Relaxed structures from a DFT study of the reaction SiH3* → SiH2* + H* (decomposition of an adsorbed fragment; the group's H moves to a surface Ge atom that is bonded to its site, and its Si atom bonds to a surface Ge atom that is bonded to its site) at neighbouring atoms of two dimers in one row (Ge-SiH3 and Ge-H) on otherwise clean Ge(001)-2×1

They can include metastable forms and reference structures, such as a clean host or a free molecule. Learned potentials proposed many of the starting structures, and made any amorphous part.

A slab (Ge112H36Si), relaxed in r2SCAN+rVV10 with the first 64 atoms held:
149
Lattice="16.001 0 0 0 16.001 0 0 0 25" pbc="T T F"
H 2 0.829 6
H 6 0.829 6
H 10.001 0.829 6
H 14.001 0.829 6
H 2 3.171 6
H 6 3.171 6
H 10.001 3.171 6
H 14.001 3.171 6
H 2 4.829 6
H 6 4.829 6
H 10.001 4.829 6
H 14.001 4.829 6
H 2 7.171 6
H 6 7.171 6
H 10.001 7.171 6
H 14.001 7.171 6
H 2 8.83 6
H 6 8.83 6
H 10.001 8.83 6
H 14.001 8.83 6
H 2 11.172 6
H 6 11.172 6
H 10.001 11.172 6
H 14.001 11.172 6
H 2 12.83 6
H 6 12.83 6
H 10.001 12.83 6
H 14.001 12.83 6
H 2 15.172 6
H 6 15.172 6
H 10.001 15.172 6
H 14.001 15.172 6
Ge 2 2 7
Ge 6 2 7
Ge 10.001 2 7
Ge 14.001 2 7
Ge 2 6 7
Ge 6 6 7
Ge 10.001 6 7
Ge 14.001 6 7
Ge 2 10.001 7
Ge 6 10.001 7
Ge 10.001 10.001 7
Ge 14.001 10.001 7
Ge 2 14.001 7
Ge 6 14.001 7
Ge 10.001 14.001 7
Ge 14.001 14.001 7
Ge 0 2 8.414
Ge 4 2 8.414
Ge 8.001 2 8.414
Ge 12.001 2 8.414
Ge 0 6 8.414
Ge 4 6 8.414
Ge 8.001 6 8.414
Ge 12.001 6 8.414
Ge 0 10.001 8.414
Ge 4 10.001 8.414
Ge 8.001 10.001 8.414
Ge 12.001 10.001 8.414
Ge 0 14.001 8.414
Ge 4 14.001 8.414
Ge 8.001 14.001 8.414
Ge 12.001 14.001 8.414
Ge 4.027 0.002 9.835
Ge 7.946 0.007 9.837
Ge 12.002 0.008 9.833
Ge 15.946 0 9.819
Ge 4.051 3.992 9.812
Ge 7.973 3.997 9.811
Ge 12.073 3.985 9.802
Ge 15.989 4 9.824
Ge 4.014 8.01 9.817
Ge 7.965 8 9.826
Ge 12.051 8.014 9.803
Ge 15.955 8.005 9.816
Ge 4.063 11.997 9.832
Ge 7.981 11.999 9.834
Ge 12.02 11.992 9.847
Ge 15.97 11.999 9.835
Ge 2.03 4.001 11.147
Ge 10.037 3.96 11.092
Ge 1.976 8.003 11.146
Ge 10.028 8.047 11.117
Ge 2.024 11.998 11.146
Ge 1.972 15.997 11.144
Ge 9.97 0.007 11.19
Ge 9.991 11.956 11.206
Ge 6.009 3.982 11.308
Ge 14.022 4.011 11.318
Ge 5.973 8.032 11.302
Ge 13.999 8.023 11.315
Ge 13.996 11.982 11.34
Ge 13.972 15.996 11.315
Ge 5.985 0.002 11.359
Ge 6.031 11.996 11.351
Ge 10.097 5.987 12.372
Ge 1.984 1.997 12.531
Ge 2.019 6.001 12.535
Ge 1.987 10.001 12.542
Ge 1.991 13.999 12.536
Ge 9.949 13.992 12.541
Ge 9.892 2.041 12.584
Ge 9.961 9.948 12.614
Ge 5.96 6.014 12.694
Ge 5.993 2.013 12.827
Ge 14.023 2.002 12.764
Ge 14.027 6.014 12.758
Ge 6.014 9.988 12.827
Ge 13.948 9.994 12.824
Ge 6.008 13.999 12.817
Ge 14.002 14.002 12.779
Ge 8.151 6.031 13.756
Ge 0.083 1.867 14.141
Ge 11.923 2.019 14.108
Ge 3.89 2.137 14.13
Ge 3.934 5.885 14.129
Ge 0.096 6.134 14.115
Ge 11.941 6.246 14.062
Ge 0.062 9.858 14.129
Ge 3.908 10.138 14.13
Ge 3.905 13.875 14.131
Ge 11.895 13.945 14.092
Ge 0.08 14.12 14.132
Ge 8.079 9.89 14.232
Ge 11.847 9.871 14.158
Ge 8.104 14.064 14.152
Ge 8.046 1.965 14.252
Ge 3.001 0.003 14.918
Ge 0.982 4.006 14.913
Ge 11.044 4.15 14.882
Ge 3.018 8.01 14.918
Ge 0.97 11.983 14.917
Ge 10.852 15.987 14.954
Ge 8.589 4.197 15.333
Ge 11.217 11.941 15.341
Ge 8.86 7.751 15.369
Ge 8.717 11.995 15.361
Ge 3.375 4.012 15.74
Ge 0.623 7.993 15.743
Ge 3.362 12.005 15.744
Ge 0.609 15.991 15.75
Ge 11.401 7.981 15.779
Ge 8.503 15.988 15.766
H 8.243 12.041 16.825
H 11.76 12.025 16.779
H 6.5 5.983 16.852
Si 7.992 6.026 16.884
H 8.422 5.93 18.31

A slab (Ge112H36Si), relaxed in r2SCAN+rVV10 with the first 64 atoms held:
149
Lattice="16.001 0 0 0 16.001 0 0 0 25" pbc="T T F"
H 2 0.829 6
H 6 0.829 6
H 10.001 0.829 6
H 14.001 0.829 6
H 2 3.171 6
H 6 3.171 6
H 10.001 3.171 6
H 14.001 3.171 6
H 2 4.829 6
H 6 4.829 6
H 10.001 4.829 6
H 14.001 4.829 6
H 2 7.171 6
H 6 7.171 6
H 10.001 7.171 6
H 14.001 7.171 6
H 2 8.83 6
H 6 8.83 6
H 10.001 8.83 6
H 14.001 8.83 6
H 2 11.172 6
H 6 11.172 6
H 10.001 11.172 6
H 14.001 11.172 6
H 2 12.83 6
H 6 12.83 6
H 10.001 12.83 6
H 14.001 12.83 6
H 2 15.172 6
H 6 15.172 6
H 10.001 15.172 6
H 14.001 15.172 6
Ge 2 2 7
Ge 6 2 7
Ge 10.001 2 7
Ge 14.001 2 7
Ge 2 6 7
Ge 6 6 7
Ge 10.001 6 7
Ge 14.001 6 7
Ge 2 10.001 7
Ge 6 10.001 7
Ge 10.001 10.001 7
Ge 14.001 10.001 7
Ge 2 14.001 7
Ge 6 14.001 7
Ge 10.001 14.001 7
Ge 14.001 14.001 7
Ge 0 2 8.414
Ge 4 2 8.414
Ge 8.001 2 8.414
Ge 12.001 2 8.414
Ge 0 6 8.414
Ge 4 6 8.414
Ge 8.001 6 8.414
Ge 12.001 6 8.414
Ge 0 10.001 8.414
Ge 4 10.001 8.414
Ge 8.001 10.001 8.414
Ge 12.001 10.001 8.414
Ge 0 14.001 8.414
Ge 4 14.001 8.414
Ge 8.001 14.001 8.414
Ge 12.001 14.001 8.414
Ge 4.027 0.003 9.838
Ge 7.945 0.005 9.836
Ge 11.994 0.009 9.837
Ge 15.939 0.001 9.822
Ge 4.053 3.99 9.81
Ge 7.984 3.995 9.817
Ge 12.072 3.985 9.806
Ge 15.991 3.999 9.824
Ge 4.015 8.009 9.816
Ge 7.96 8.003 9.821
Ge 12.047 8.015 9.801
Ge 15.954 8.003 9.818
Ge 4.061 11.999 9.831
Ge 7.976 11.999 9.828
Ge 12.021 11.992 9.843
Ge 15.974 12 9.831
Ge 1.969 0 11.144
Ge 2.034 4.001 11.146
Ge 10.045 3.955 11.111
Ge 1.978 8.002 11.146
Ge 10.02 8.043 11.108
Ge 2.024 12.004 11.146
Ge 9.96 0.021 11.194
Ge 9.986 11.974 11.193
Ge 13.964 0.002 11.321
Ge 6.011 3.972 11.303
Ge 14.028 3.998 11.32
Ge 5.974 8.024 11.304
Ge 13.991 8.01 11.316
Ge 6.029 12.002 11.348
Ge 14.001 11.994 11.332
Ge 5.988 0.008 11.361
Ge 10.105 5.999 12.36
Ge 1.989 2 12.532
Ge 2.026 6.002 12.537
Ge 1.99 10.003 12.534
Ge 1.992 14.004 12.538
Ge 9.945 14.002 12.535
Ge 9.909 2.035 12.604
Ge 9.944 9.955 12.589
Ge 5.97 5.998 12.689
Ge 6.013 2.015 12.839
Ge 14.003 2.001 12.786
Ge 14.04 6.003 12.762
Ge 6.001 9.991 12.817
Ge 13.987 9.996 12.801
Ge 6.011 14.003 12.818
Ge 13.998 14.004 12.781
Ge 8.161 5.994 13.739
Ge 11.928 6.017 14.023
Ge 0.082 1.867 14.137
Ge 3.899 2.129 14.126
Ge 11.902 2.062 14.116
Ge 3.947 5.869 14.13
Ge 0.106 6.127 14.119
Ge 0.079 9.861 14.134
Ge 11.869 9.982 14.102
Ge 3.902 10.132 14.126
Ge 3.909 13.871 14.132
Ge 11.885 13.967 14.082
Ge 0.077 14.126 14.134
Ge 8.067 9.923 14.213
Ge 8.107 14.091 14.151
Ge 8.067 1.988 14.273
Ge 0.992 3.997 14.915
Ge 3.028 7.994 14.912
Ge 0.976 11.993 14.916
Ge 3.005 15.999 14.92
Ge 10.902 0.016 14.969
Ge 11.192 4.08 15.327
Ge 8.67 4.213 15.343
Ge 8.723 7.758 15.349
Ge 11.238 7.954 15.346
Ge 11.199 11.984 15.348
Ge 8.701 12.017 15.361
Ge 3.384 3.999 15.742
Ge 0.634 7.988 15.743
Ge 3.365 12 15.743
Ge 0.613 15.996 15.748
Ge 8.541 15.996 15.774
H 8.237 12.038 16.828
H 11.771 12.016 16.775
H 6.485 6.01 16.859
Si 7.977 5.996 16.887
H 8.417 5.992 18.312
